Relaxed structures from a DFT study of interstitial Al in Al2Sc (Fd-3m)

They can include metastable forms and reference structures, such as a clean host or a free molecule. Learned potentials proposed many of the starting structures, and made any amorphous part.

A periodic cell (Al65Sc32), relaxed in r2SCAN:
97
Lattice="7.557 7.557 7.557 -7.557 7.557 7.557 -7.557 -7.557 7.557" pbc="T T T"
Al -2.835 2.837 2.848
Al -0.951 0.962 2.88
Sc -3.774 -0.003 3.788
Sc -0.003 3.782 3.784
Al -4.687 -4.681 4.746
Al -0.945 -0.945 4.722
Al -4.704 2.824 4.733
Al -2.846 4.727 4.727
Al 0.932 0.933 4.755
Al 4.567 4.651 4.816
Sc -1.891 1.891 5.678
Sc 1.857 5.665 5.668
Al -6.615 -4.706 6.622
Al -2.855 -0.936 6.566
Al -4.723 0.959 6.626
Al 0.935 2.828 6.62
Al -0.959 4.713 6.621
Al -2.846 6.606 6.606
Al 4.564 6.514 6.682
Sc -3.8 -3.795 7.524
Sc -7.555 0.011 7.558
Sc -3.789 3.779 7.554
Sc -0.003 7.549 7.552
Sc -7.436 7.657 7.848
Al -8.501 -4.685 8.539
Al -6.611 -2.819 8.505
Al -4.742 -0.934 8.491
Al -2.832 0.928 8.515
Al -0.941 2.809 8.524
Al -6.614 4.738 8.486
Al 0.936 4.713 8.505
Al -4.703 6.6 8.51
Al 2.798 6.636 8.543
Al -2.834 8.485 8.496
Al 4.727 8.512 8.517
Sc -2.009 -1.99 9.153
Sc -9.443 -1.883 9.449
Sc -5.657 1.887 9.447
Sc 1.903 1.904 9.43
Sc -1.891 5.656 9.443
Sc 5.665 5.676 9.446
Sc 1.91 9.414 9.43
Sc -5.646 9.461 9.477
Al -4.731 -2.848 10.376
Al -6.6 -0.94 10.395
Al -8.487 0.953 10.38
Al -10.381 2.838 10.381
Al -2.832 2.818 10.405
Al -4.723 4.707 10.374
Al 2.834 4.72 10.387
Al -6.591 6.602 10.435
Al 0.932 6.579 10.401
Al -0.951 8.454 10.371
Al -2.831 10.372 10.379
Al -0.948 0.871 10.464
Sc 0.118 11.042 11.236
Sc -11.303 0.002 11.333
Sc -7.555 3.776 11.323
Sc 0.003 3.779 11.343
Sc -3.775 7.545 11.337
Sc -3.674 -0.046 11.379
Al -10.378 4.734 12.246
Al -8.501 -0.945 12.279
Al -6.6 0.939 12.274
Al -4.742 2.842 12.267
Al -2.855 4.768 12.27
Al -0.945 6.612 12.279
Al 0.966 8.455 12.288
Al -4.759 10.347 12.255
Al -0.946 -0.133 13.095
Sc -9.443 1.885 13.217
Sc -5.671 5.67 13.212
Sc 1.886 5.679 13.221
Sc -1.893 9.444 13.215
Sc -2.007 2.181 13.322
Al -8.495 4.705 14.121
Al -0.941 12.352 14.094
Al -12.272 0.957 14.182
Al -4.73 0.958 14.181
Al -6.611 2.829 14.153
Al -0.938 4.77 14.186
Al -2.821 6.644 14.157
Al -4.723 8.503 14.171
Al 0.943 10.405 14.153
Sc -3.799 3.809 15.128
Sc -7.554 7.547 15.112
Sc -3.792 11.319 15.128
Al -8.501 2.795 16.019
Al -6.616 4.712 16.041
Al -4.687 6.587 16.015
Al -0.948 10.414 16.034
Al -2.825 8.51 16.053
Al -4.716 4.708 17.934
Al -6.453 6.71 17.876
Al -8.499 5.8 19.021
Al -6.456 8.572 19.742
Sc -5.772 5.712 20.735

A periodic cell (Al65Sc32), relaxed in r2SCAN:
97
Lattice="7.557 7.557 7.557 -7.557 7.557 7.557 -7.557 -7.557 7.557" pbc="T T T"
Al -0.962 0.954 2.816
Al 2.669 2.777 4.619
Al -4.718 -4.698 4.747
Al -2.841 -2.82 4.715
Al -0.965 -0.942 4.682
Al 0.901 0.916 4.739
Sc -1.9 1.907 5.652
Al -2.848 -0.913 6.557
Al -4.731 0.963 6.588
Al -6.612 2.834 6.617
Al 0.93 2.835 6.618
Al -0.94 4.743 6.599
Sc -3.789 -3.755 7.547
Sc 0.014 0.029 7.517
Sc -3.782 3.799 7.545
Sc -7.551 -7.527 7.564
Sc -7.543 -0.018 7.564
Sc 3.652 3.693 7.84
Al -6.656 -2.795 8.45
Al -4.727 -0.92 8.476
Al -2.841 0.997 8.455
Al -0.951 2.863 8.489
Al -6.583 4.713 8.536
Al 0.918 4.749 8.502
Al -4.721 6.636 8.498
Al 2.829 6.611 8.478
Sc -1.778 -1.776 9.146
Sc -5.689 -5.669 9.422
Sc -5.696 1.935 9.422
Sc -1.895 5.693 9.436
Sc 5.663 5.673 9.439
Sc 1.861 1.888 9.47
Al -4.889 -2.916 10.311
Al -6.627 -0.916 10.369
Al -8.508 0.955 10.398
Al -0.955 0.976 10.371
Al -10.391 2.83 10.429
Al -2.835 2.895 10.364
Al 2.805 4.746 10.428
Al -4.718 4.77 10.394
Al -6.62 6.629 10.38
Al 0.937 6.642 10.367
Al -0.954 8.531 10.398
Sc -3.905 0.307 11.227
Sc -7.597 -3.766 11.325
Sc -7.568 3.795 11.338
Sc -0.011 3.804 11.33
Sc -3.789 7.57 11.336
Sc 3.769 7.573 11.316
Al -2.843 -2.006 11.458
Al 0.973 1.001 12.247
Al -10.398 -2.82 12.272
Al -8.497 -0.935 12.277
Al -6.639 0.968 12.283
Al -4.752 2.894 12.281
Al -2.841 4.737 12.272
Al -0.931 6.581 12.262
Al 0.957 8.506 12.26
Al 2.815 10.41 12.266
Al -2.84 11.481 13.085
Sc -13.2 -1.873 13.218
Sc -5.572 -1.92 13.171
Sc -9.452 1.901 13.227
Sc -1.894 1.905 13.207
Sc -5.671 5.67 13.213
Sc 1.886 5.679 13.205
Sc -1.778 9.168 13.316
Al -2.845 -1.004 14.087
Al -4.728 0.944 14.146
Al -8.488 4.728 14.116
Al -0.965 4.704 14.149
Al -10.384 -0.921 14.17
Al -12.278 0.964 14.17
Al -6.62 2.833 14.176
Al 0.937 2.845 14.163
Al -2.848 6.579 14.179
Al -4.727 8.498 14.172
Al -0.794 12.391 14.232
Sc -7.554 0.013 15.104
Sc -3.788 3.781 15.108
Al -2.838 0.935 16.026
Al -0.962 2.839 16.045
Al -6.6 4.726 16.041
Al -10.402 0.983 16.074
Al -8.511 2.863 16.065
Al -4.731 6.611 16.054
Al -2.841 8.477 16.089
Al -0.956 10.394 16.067
Sc -5.686 1.905 16.996
Sc -1.9 5.675 16.999
Al -2.856 2.839 17.93
Al -4.742 4.732 17.944
Al -6.612 6.64 17.925
Al -10.394 2.922 18.013
Sc -7.668 3.837 18.929
Sc -3.783 7.567 18.891
Al -8.352 6.697 19.924

A periodic cell (Al65Sc32), relaxed in r2SCAN:
97
Lattice="7.557 7.557 7.557 -7.557 7.557 7.557 -7.557 -7.557 7.557" pbc="T T T"
Al -0.964 0.936 2.816
Al -2.787 -2.694 4.618
Al -0.926 -0.926 4.739
Al 0.933 0.939 4.682
Al 2.81 2.816 4.715
Al 4.688 4.693 4.748
Sc 1.869 5.646 5.648
Sc -1.917 1.875 5.652
Al -2.844 -0.955 6.618
Al -4.752 0.915 6.599
Al 0.903 2.823 6.556
Al -0.973 4.706 6.588
Al -2.844 6.587 6.617
Al 4.703 6.595 6.607
Sc -0.039 -0.039 7.516
Sc -3.809 3.758 7.545
Sc 3.746 3.764 7.548
Sc 0.009 7.518 7.564
Sc 7.518 7.525 7.564
Sc -3.702 -3.676 7.843
Al 2.786 6.63 8.45
Al -6.62 -2.853 8.479
Al -4.758 -0.942 8.503
Al -2.873 0.926 8.489
Al -1.007 2.817 8.454
Al -6.645 4.695 8.498
Al 0.91 4.702 8.475
Al -4.723 6.558 8.536
Al -2.847 8.487 8.511
Sc -5.703 1.869 9.436
Sc -1.945 5.671 9.422
Sc 5.659 5.663 9.423
Sc -5.683 9.425 9.439
Sc 1.873 9.432 9.442
Sc -1.897 -1.886 9.47
Al 2.905 4.863 10.311
Al -4.756 -2.83 10.429
Al -6.652 -0.962 10.367
Al -8.54 0.929 10.398
Al -0.985 0.931 10.372
Al -2.904 2.809 10.364
Al -4.779 4.692 10.393
Al -6.639 6.594 10.38
Al 0.907 6.602 10.369
Al -0.964 8.483 10.398
Al -2.839 10.366 10.43
Sc -0.314 3.879 11.228
Sc -7.583 -3.795 11.316
Sc -3.813 -0.014 11.329
Sc -7.579 3.763 11.336
Sc -3.805 7.543 11.338
Sc 3.757 7.571 11.325
Sc -0.02 11.314 11.334
Al 2 2.813 11.455
Al -1.011 -0.999 12.248
Al -10.42 -2.84 12.266
Al -8.516 -0.981 12.261
Al -6.591 0.906 12.263
Al -4.746 2.816 12.272
Al -2.902 4.726 12.281
Al -0.977 6.614 12.283
Al 0.926 8.472 12.277
Al 2.811 10.373 12.272
Al -11.492 2.818 13.088
Sc -1.914 1.868 13.207
Sc 1.911 5.546 13.172
Sc -5.68 5.646 13.214
Sc -1.911 9.426 13.227
Sc 1.863 13.175 13.218
Sc -9.179 1.754 13.315
Al -4.714 0.939 14.15
Al 0.996 2.82 14.088
Al -0.953 4.703 14.145
Al -4.737 8.462 14.115
Al -12.4 0.769 14.233
Al -6.589 2.823 14.179
Al -8.508 4.702 14.172
Al -2.841 6.594 14.176
Al 0.912 10.358 14.17
Al -0.973 12.253 14.17
Sc -3.79 3.762 15.108
Sc -0.022 7.529 15.104
Al -2.848 0.937 16.045
Al -0.944 2.812 16.026
Al -4.735 6.574 16.04
Al -8.487 2.816 16.088
Al -6.62 4.706 16.054
Al -2.872 8.485 16.065
Al -0.992 10.377 16.074
Sc -5.791 9.308 16.7
Sc -1.914 5.661 16.997
Al -2.848 2.831 17.93
Al -4.742 4.717 17.944
Al -6.649 6.587 17.925
Al -2.932 10.37 18.013
Sc -3.848 7.643 18.928
Al -6.707 8.326 19.925

A periodic cell (Al65Sc32), relaxed in r2SCAN:
97
Lattice="7.557 7.557 7.557 -7.557 7.557 7.557 -7.557 -7.557 7.557" pbc="T T T"
Al -0.928 0.952 2.809
Sc -3.753 0.022 3.767
Al -4.708 -4.685 4.71
Al -2.839 -2.799 4.723
Al 2.839 2.848 4.709
Al -4.71 2.872 4.728
Sc -5.651 -1.855 5.656
Sc -1.885 1.914 5.66
Al -2.82 -0.906 6.588
Al -4.711 0.983 6.618
Al 0.945 2.848 6.593
Al -0.942 4.741 6.607
Al -6.594 2.931 6.677
Sc 0.013 0.025 7.536
Sc 3.761 3.8 7.546
Sc -3.768 -3.744 7.55
Sc -7.545 0.022 7.557
Sc -3.867 3.847 7.591
Al -6.59 5.557 7.675
Al -6.598 -2.811 8.492
Al -4.688 -0.966 8.483
Al -2.8 0.959 8.481
Al -0.942 2.862 8.487
Al 0.959 4.746 8.492
Al 2.861 6.63 8.498
Al -4.549 6.707 8.59
Al -6.606 3.936 9.309
Sc -5.65 -5.643 9.428
Sc -9.428 -1.878 9.434
Sc -1.871 -1.869 9.425
Sc 1.9 1.916 9.43
Sc -9.328 5.645 9.393
Sc -1.842 5.692 9.439
Sc -5.535 1.623 9.536
Al -6.601 6.562 10.307
Al -10.376 -4.716 10.396
Al -4.721 -2.843 10.37
Al -6.604 -0.968 10.399
Al -8.483 0.951 10.392
Al -0.931 0.972 10.366
Al -10.384 2.844 10.396
Al -2.812 2.843 10.395
Al 2.86 4.751 10.377
Al 0.974 6.645 10.391
Al -0.921 8.529 10.391
Al -4.552 4.84 10.451
Sc -7.544 -3.767 11.328
Sc -3.743 -0.009 11.341
Sc 0.018 3.808 11.322
Sc -3.75 7.595 11.342
Sc -7.662 3.702 11.622
Al -2.855 -2.787 12.228
Al 0.959 1.006 12.232
Al -6.594 8.501 12.247
Al -10.356 -2.822 12.261
Al -8.488 -0.937 12.275
Al -0.927 -0.911 12.253
Al -6.597 0.929 12.309
Al -4.712 2.846 12.289
Al -2.784 4.722 12.313
Al -8.485 6.62 12.256
Al -0.92 6.644 12.275
Al 0.956 8.549 12.294
Sc -5.656 -1.873 13.219
Sc -9.453 1.897 13.247
Sc -1.896 1.944 13.2
Sc -5.65 5.682 13.216
Sc -1.888 9.454 13.2
Al -10.369 -0.908 14.145
Al -2.826 -0.908 14.147
Al -12.269 0.984 14.149
Al 0.966 2.903 14.142
Al -1.086 12.209 14.09
Al -4.707 0.963 14.175
Al -6.591 2.838 14.208
Al -8.508 4.756 14.206
Al -0.917 4.779 14.171
Al -2.819 6.638 14.157
Al -4.718 8.52 14.151
Sc -0.103 0.312 15.006
Sc -7.539 0.019 15.111
Sc -3.768 3.804 15.116
Al -10.34 1.011 16.025
Al -6.598 4.746 16.049
Al -4.721 6.624 16.016
Al -1.09 10.342 15.951
Al -2.838 0.977 16.06
Al -8.474 2.868 16.082
Al -0.951 2.901 16.058
Al -2.856 8.481 16.074
Sc -5.651 1.91 17.005
Al -10.376 2.854 17.941
Al -4.687 4.737 17.892
Al -6.605 6.654 17.89
Sc -7.545 3.811 18.882
Sc -3.743 7.596 18.851
Sc -5.533 5.791 20.477

A periodic cell (Al65Sc32), relaxed in r2SCAN:
97
Lattice="7.557 7.557 7.557 -7.557 7.557 7.557 -7.557 -7.557 7.557" pbc="T T T"
Al -0.95 0.92 2.817
Sc -0.001 3.754 3.776
Al -2.817 4.655 4.718
Al -4.737 -3.93 5.522
Sc -1.898 1.879 5.65
Sc 1.882 5.648 5.665
Al -2.842 -0.948 6.609
Al -4.721 0.971 6.616
Al 0.918 2.821 6.553
Al -0.949 4.716 6.614
Al 4.709 6.586 6.607
Sc -3.782 3.768 7.545
Sc -0.016 7.537 7.541
Al -6.614 -2.845 8.504
Al -4.728 -0.928 8.526
Al -2.838 0.939 8.492
Al -0.969 2.823 8.478
Al -6.608 4.71 8.482
Al 0.942 4.686 8.503
Al -4.732 6.614 8.463
Al 2.833 6.567 8.511
Al 4.709 8.471 8.492
Sc 1.765 1.768 9.142
Sc -5.669 1.874 9.436
Sc -1.884 5.644 9.433
Sc -5.676 9.434 9.433
Sc 1.882 9.413 9.43
Al -10.235 2.911 10.304
Al -4.735 -2.838 10.423
Al -6.618 -0.962 10.392
Al -8.499 0.908 10.363
Al -0.957 0.91 10.363
Al -2.827 2.818 10.381
Al -4.714 4.711 10.367
Al -6.608 6.595 10.368
Al 0.942 6.576 10.392
Al -0.95 8.465 10.361
Al 4.705 10.336 10.388
Al -2.818 10.36 10.421
Al 2.825 4.628 10.451
Sc -11.222 -0.317 11.222
Sc -3.787 -0.018 11.328
Sc -7.53 3.759 11.319
Sc -3.782 7.533 11.31
Sc 3.776 7.537 11.33
Sc -0.001 11.302 11.324
Sc 0.098 3.713 11.366
Al -10.242 4.771 12.173
Al -6.605 8.491 12.233
Al -8.487 -0.976 12.277
Al -6.629 0.928 12.271
Al -4.728 2.812 12.266
Al -2.827 4.697 12.261
Al -8.471 6.632 12.289
Al -0.969 6.6 12.254
Al 0.918 8.526 12.256
Al -4.728 10.369 12.266
Al 2.829 10.369 12.266
Al -2.851 12.247 12.298
Al 0.785 0.853 12.359
Sc -9.555 1.912 13.165
Sc -1.926 1.866 13.212
Sc -5.67 5.642 13.204
Sc -1.898 9.427 13.199
Sc 1.881 13.202 13.201
Sc 1.765 5.941 13.31
Al -10.398 -0.952 14.14
Al -12.281 0.997 14.081
Al -2.838 6.587 14.14
Al -4.722 8.462 14.109
Al 0.952 10.402 14.143
Al -4.743 0.913 14.164
Al 0.778 2.713 14.228
Al -6.629 2.807 14.15
Al -8.499 4.714 14.169
Al -0.957 4.716 14.168
Al -0.95 12.261 14.158
Sc -3.787 3.75 15.096
Sc -7.583 7.52 15.068
Sc -0.026 7.567 15.115
Sc -3.781 11.304 15.098
Sc -0.018 15.076 15.115
Sc -11.222 3.856 15.389
Al -10.398 0.939 16.029
Al -6.618 4.686 16.04
Al -4.728 6.552 16.006
Al -2.843 8.469 16.028
Al -0.913 10.344 16
Al -8.488 2.801 16.053
Al -0.987 2.837 16.088
Sc -1.873 5.614 16.973
Sc -9.43 5.661 17.021
Sc -1.881 13.219 16.974
Al -4.735 4.654 17.915
Al -6.614 6.573 17.922
Al -4.719 9.555 19.009
Al -8.542 6.549 19.799

A periodic cell (Al65Sc32), relaxed in r2SCAN:
97
Lattice="7.557 7.557 7.557 -7.557 7.557 7.557 -7.557 -7.557 7.557" pbc="T T T"
Al -0.943 0.956 2.801
Al -4.703 -4.703 4.731
Al -2.827 -2.822 4.704
Al -0.949 -0.93 4.702
Al 0.943 0.962 4.702
Al -4.684 2.741 4.683
Al 2.836 2.841 4.704
Al 4.717 4.716 4.731
Sc -1.885 1.899 5.638
Sc -5.081 5.095 6.248
Al -6.598 -4.703 6.627
Al -2.842 -0.948 6.592
Al -4.731 0.912 6.599
Al -6.646 2.741 6.646
Al 0.961 2.855 6.592
Al -0.898 4.744 6.599
Al 4.717 6.611 6.627
Sc -0.035 0.048 7.472
Sc -3.776 -3.767 7.553
Sc 3.781 3.79 7.553
Sc -3.62 3.633 7.71
Al -6.626 -2.823 8.502
Al -4.738 -0.948 8.488
Al -2.86 0.952 8.47
Al -0.939 2.873 8.47
Al 0.961 4.751 8.488
Al 2.836 6.639 8.502
Al -6.646 4.697 8.602
Al -4.684 6.66 8.602
Sc -5.675 -5.661 9.417
Sc -1.931 -1.869 9.398
Sc -5.691 1.898 9.444
Sc 1.882 1.945 9.398
Sc -1.885 5.705 9.444
Sc 5.675 5.689 9.417
Al -1.035 1.049 10.294
Al -4.733 -2.823 10.381
Al -6.627 -0.93 10.381
Al -8.528 0.956 10.386
Al -2.86 2.873 10.391
Al -4.731 4.744 10.431
Al 2.837 4.746 10.381
Al -6.617 6.63 10.4
Al 0.943 6.641 10.381
Al -0.943 8.542 10.387
Sc -7.55 -3.768 11.317
Sc -3.857 0.048 11.294
Sc -7.569 3.788 11.336
Sc -0.035 3.871 11.294
Sc -3.775 7.583 11.336
Sc 3.782 7.563 11.317
Al -1.291 -0.762 12.105
Al 0.776 1.304 12.105
Al -10.284 -2.86 12.24
Al -8.487 -0.927 12.27
Al -6.627 0.962 12.273
Al -4.738 2.855 12.291
Al -2.842 4.751 12.291
Al -0.949 6.641 12.273
Al 0.94 8.5 12.27
Sc -5.656 -1.874 13.217
Sc -9.469 1.896 13.211
Sc -1.931 1.945 13.211
Sc -5.67 5.683 13.231
Sc 1.887 5.669 13.217
Sc -1.882 9.482 13.211
Al -12.333 0.848 14.11
Al -0.835 12.347 14.11
Al -10.284 -0.897 14.203
Al -4.733 0.962 14.166
Al -6.626 2.841 14.165
Al -8.506 4.734 14.153
Al -0.949 4.746 14.166
Al -2.827 6.639 14.165
Al -4.72 8.519 14.153
Sc -7.55 0.026 15.111
Sc -3.776 3.79 15.11
Sc -0.012 7.563 15.111
Al -10.395 0.995 16.049
Al -2.829 0.959 16.037
Al -0.946 2.842 16.037
Al -6.598 4.716 16.046
Al -4.703 6.611 16.046
Al -0.981 10.408 16.049
Al -8.503 2.863 16.057
Al -2.849 8.516 16.057
Sc -5.675 1.925 17.004
Sc -1.912 5.689 17.004
Al -6.781 6.795 17.595
Al -10.386 2.863 17.941
Al -2.838 2.851 17.905
Al -2.85 10.399 17.941
Al -4.776 4.79 18.052
Sc -7.509 3.86 18.935
Sc -3.847 7.522 18.934
Al -6.454 6.467 19.99
Sc -7.509 7.522 22.596

A periodic cell (Al65Sc32), relaxed in r2SCAN:
97
Lattice="7.557 7.557 7.557 -7.557 7.557 7.557 -7.557 -7.557 7.557" pbc="T T T"
Sc 1.889 1.902 1.919
Al -0.942 0.951 2.82
Al -2.831 2.83 2.831
Al -2.859 -2.846 4.725
Al -0.956 -0.943 4.707
Al 0.943 0.956 4.721
Al -4.707 2.798 4.714
Al 2.841 2.855 4.735
Al -2.797 4.696 4.721
Sc -1.887 1.894 5.662
Sc -5.57 5.387 5.785
Al -2.84 -0.942 6.601
Al -4.736 0.923 6.598
Al -6.623 2.8 6.632
Al 0.948 2.841 6.622
Al -0.931 4.73 6.611
Al -6.519 -4.641 6.767
Sc -0.003 0.01 7.523
Sc -3.765 -3.752 7.568
Sc -3.765 3.758 7.576
Sc 3.775 3.788 7.566
Al -6.638 -2.78 8.535
Al -4.722 -0.936 8.499
Al -2.879 0.981 8.463
Al -0.959 2.86 8.492
Al -6.625 4.725 8.519
Al 0.954 4.744 8.48
Al -4.712 6.61 8.507
Al 2.848 6.609 8.499
Al -2.793 8.489 8.536
Al 4.712 8.502 8.519
Sc -9.416 -1.893 9.423
Sc -1.906 -1.893 9.431
Sc -5.681 1.898 9.448
Sc -1.906 5.711 9.423
Sc 5.667 5.681 9.434
Sc 1.885 9.446 9.448
Sc 1.843 1.856 9.548
Al -1.018 0.859 10.23
Al -4.716 -2.818 10.398
Al -6.581 -0.922 10.401
Al -8.458 0.965 10.368
Al -2.852 2.856 10.392
Al -4.74 4.739 10.388
Al 2.817 4.72 10.391
Al -6.619 6.629 10.377
Al 0.952 6.67 10.368
Al -0.935 8.546 10.401
Sc -11.045 -0.088 11.215
Sc -0.101 4.083 11.215
Sc -7.552 -3.771 11.337
Sc -3.781 0.021 11.331
Sc -7.57 3.792 11.332
Sc -3.784 7.575 11.337
Sc 3.779 7.557 11.332
Al -2.812 -2.799 12.274
Al -8.456 -0.951 12.285
Al -0.872 -0.859 12.282
Al -6.614 0.956 12.278
Al 0.128 1.77 12.276
Al 2.758 2.772 12.274
Al -4.772 2.863 12.271
Al -2.874 4.773 12.278
Al -0.964 6.671 12.285
Al 0.943 8.513 12.278
Sc -5.658 -1.88 13.224
Sc -9.447 1.892 13.226
Sc -5.676 5.683 13.219
Sc 1.878 5.681 13.226
Sc -1.893 9.469 13.225
Sc -2.183 2 13.342
Al -10.375 -0.944 14.164
Al -2.82 -0.918 14.165
Al -4.77 0.947 14.188
Al -6.647 2.834 14.155
Al -8.512 4.73 14.158
Al -0.957 4.752 14.164
Al -2.84 6.639 14.168
Al -4.73 8.518 14.179
Al -0.931 12.306 14.165
Al -12.21 1.053 14.325
Sc 0.043 0.056 15.009
Sc -7.547 0.014 15.108
Sc -3.812 3.805 15.133
Sc 0.001 7.58 15.108
Al -6.59 4.692 16.02
Al -4.711 6.611 16.049
Al -2.826 8.524 16.037
Al -8.506 2.848 16.057
Al -0.96 2.858 16.064
Al -0.962 10.418 16.057
Al -6.709 6.553 17.788
Al -4.714 4.717 17.949
Al -2.851 10.387 17.948
Al -10.388 2.854 17.955
Sc -7.549 3.789 18.888
Al -5.801 7.7 19.836

A periodic cell (Al65Sc32), relaxed in r2SCAN:
97
Lattice="7.557 7.557 7.557 -7.557 7.557 7.557 -7.557 -7.557 7.557" pbc="T T T"
Sc 1.87 1.877 1.877
Al -0.955 0.937 2.817
Sc -0.005 3.769 3.776
Al -0.961 -0.949 4.719
Al 0.931 0.943 4.719
Al -4.696 2.722 4.7
Al -2.739 4.678 4.7
Sc -1.897 1.88 5.654
Sc 1.889 5.664 5.676
Sc -5.093 5.076 6.264
Al -6.61 -4.722 6.643
Al -2.854 -0.967 6.608
Al -4.743 0.892 6.615
Al 0.949 2.836 6.608
Al -0.91 4.725 6.615
Al 4.705 6.593 6.643
Al -6.658 2.722 6.662
Al -2.739 6.641 6.662
Sc -0.047 0.03 7.489
Sc -3.788 -3.786 7.57
Sc 3.769 3.771 7.57
Sc -0.005 7.564 7.571
Sc -3.632 3.615 7.726
Al -6.638 -2.842 8.519
Al -4.75 -0.967 8.504
Al -2.872 0.933 8.486
Al -0.95 2.854 8.486
Al 0.949 4.732 8.504
Al 2.824 6.62 8.519
Al 4.716 8.497 8.496
Al -6.658 4.678 8.619
Al -4.696 6.64 8.619
Sc -1.943 -1.888 9.415
Sc 1.87 1.926 9.415
Sc 5.663 5.67 9.434
Sc -5.704 1.879 9.461
Sc -1.897 5.686 9.461
Sc 1.87 9.463 9.464
Al -1.048 1.03 10.31
Al -4.745 -2.842 10.397
Al -6.639 -0.949 10.397
Al -8.54 0.937 10.403
Al -2.872 2.854 10.408
Al -4.743 4.725 10.448
Al 2.825 4.727 10.397
Al -6.629 6.611 10.416
Al 0.931 6.622 10.397
Al -0.955 8.523 10.403
Al -2.841 10.401 10.4
Sc -3.869 0.029 11.311
Sc -0.047 3.852 11.311
Sc 3.77 7.544 11.334
Sc -7.581 3.77 11.353
Sc -3.787 7.564 11.353
Al -1.303 -0.781 12.122
Al 0.764 1.286 12.122
Al -8.499 -0.946 12.286
Al -6.639 0.943 12.289
Al -12.272 2.835 12.305
Al -4.75 2.836 12.307
Al -10.396 4.715 12.277
Al -2.854 4.732 12.307
Al -0.961 6.622 12.289
Al 0.928 8.481 12.286
Al -4.733 10.378 12.277
Al -2.852 12.254 12.305
Sc -9.481 1.877 13.228
Sc -1.944 1.926 13.228
Sc -5.682 5.664 13.247
Sc 1.875 5.65 13.233
Sc -1.894 9.463 13.227
Al -12.345 0.829 14.127
Al -0.847 12.327 14.127
Al -4.745 0.943 14.183
Al -6.638 2.821 14.182
Al -8.517 4.715 14.17
Al -0.961 4.727 14.183
Al -2.839 6.62 14.182
Al -4.732 8.5 14.17
Sc -3.788 3.771 15.127
Sc -0.024 7.544 15.128
Al -10.407 0.976 16.065
Al -8.515 2.844 16.074
Al -0.958 2.823 16.053
Al -6.61 4.697 16.063
Al -4.715 6.592 16.063
Al -2.861 8.497 16.074
Al -0.993 10.389 16.065
Sc -1.924 5.67 17.021
Al -6.793 6.776 17.612
Al -2.85 2.832 17.922
Al -2.862 10.38 17.957
Al -4.788 4.771 18.068
Sc -7.521 3.841 18.951
Sc -3.859 7.503 18.951
Al -6.465 6.448 20.007
Sc -7.521 7.503 22.613

A periodic cell (Al65Sc32), relaxed in r2SCAN:
97
Lattice="7.557 7.557 7.557 -7.557 7.557 7.557 -7.557 -7.557 7.557" pbc="T T T"
Sc 1.851 1.93 1.959
Al -0.955 0.934 2.839
Sc 0.001 3.78 3.793
Al -0.941 -0.941 4.727
Al 0.938 0.952 4.729
Al 2.83 2.844 4.729
Al -2.797 4.623 4.748
Al 4.723 4.722 4.727
Sc -1.889 1.888 5.671
Sc 1.893 5.67 5.671
Al -2.834 -0.929 6.607
Al -4.727 0.965 6.607
Al 0.944 2.838 6.63
Al -0.951 4.733 6.64
Sc -3.789 3.807 7.541
Sc -3.788 -3.73 7.59
Sc 0.004 0.013 7.57
Sc 3.768 3.778 7.571
Sc 7.512 7.57 7.59
Al -6.609 -2.802 8.518
Al -4.709 -0.924 8.5
Al -2.834 0.964 8.486
Al -0.942 2.841 8.508
Al -6.616 4.745 8.487
Al 0.941 4.724 8.508
Al -4.712 6.598 8.499
Al 2.818 6.616 8.486
Al -2.816 8.493 8.499
Al 4.706 8.491 8.5
Sc -1.89 -1.885 9.435
Sc -5.663 1.908 9.434
Sc -1.89 5.671 9.435
Sc 5.667 5.671 9.435
Al -8.398 0.984 10.342
Al -4.709 -2.82 10.396
Al -6.569 -0.931 10.389
Al -0.954 0.936 10.361
Al -2.847 2.844 10.379
Al -4.739 4.722 10.38
Al 2.845 4.735 10.361
Al -6.619 6.615 10.392
Al 0.938 6.628 10.379
Al -0.941 8.521 10.38
Al 4.713 10.35 10.389
Sc -3.769 0.008 11.328
Sc -7.583 3.777 11.334
Sc -0.045 3.827 11.333
Sc -3.783 7.565 11.314
Sc 3.774 7.551 11.328
Al -8.398 -0.978 12.305
Al -6.6 0.955 12.275
Al -4.741 2.844 12.272
Al -10.373 4.735 12.256
Al -2.851 4.737 12.254
Al -0.955 6.633 12.254
Al 0.938 8.523 12.272
Al 2.827 10.382 12.275
Al 0.595 1.119 12.44
Al 2.662 3.187 12.44
Sc -9.517 1.847 13.167
Sc -5.683 5.67 13.208
Sc -1.889 9.464 13.208
Sc -1.971 1.93 13.25
Sc 1.851 5.753 13.25
Al -10.447 -0.886 14.05
Al -2.844 6.626 14.114
Al -4.73 8.512 14.145
Al -2.846 -0.941 14.164
Al -4.741 0.952 14.164
Al -6.642 2.838 14.158
Al -8.52 4.724 14.161
Al -0.973 4.755 14.154
Al 0.944 10.424 14.158
Al -0.942 12.302 14.161
Al 0.851 2.93 14.251
Al -12.452 1.12 14.507
Sc -7.582 0.014 15.098
Sc -3.805 3.78 15.1
Sc 0.001 7.587 15.101
Al -4.76 6.579 15.943
Al -2.797 8.541 15.943
Al -8.52 2.841 16.044
Al -0.973 2.834 16.075
Al -6.652 4.733 16.053
Al -0.951 10.433 16.053
Sc -1.734 5.515 16.835
Sc -5.683 1.888 16.991
Sc -5.622 9.404 17.062
Al -10.391 2.844 17.948
Al -4.76 4.623 17.899
Al -6.505 6.671 17.992
Al -2.89 10.287 17.991
Sc -3.195 6.977 18.297
Sc -7.553 3.807 18.891
Al -4.566 8.349 19.669
Al -8.511 6.598 19.813
Sc -5.622 5.742 20.724
